Relaxed crystal structures

NbS (Fm-3m), relaxed in r2SCAN:
{"group": "Fm-3m", "cell": {"a": 5.096}, "sites": [["Nb", "4a", 0, 0, 0], ["S", "4b", 0.5, 0.5, 0.5]]}

TaNb4B4 (I4/m), relaxed in r2SCAN:
{"group": "I4/m", "cell": {"a": 7.254, "c": 4.555}, "sites": [["Ta", "2a", 0, 0, 0], ["Nb", "8h", 0.1934, 0.3933, 0], ["B", "8h", 0.0978, 0.7012, 0]]}
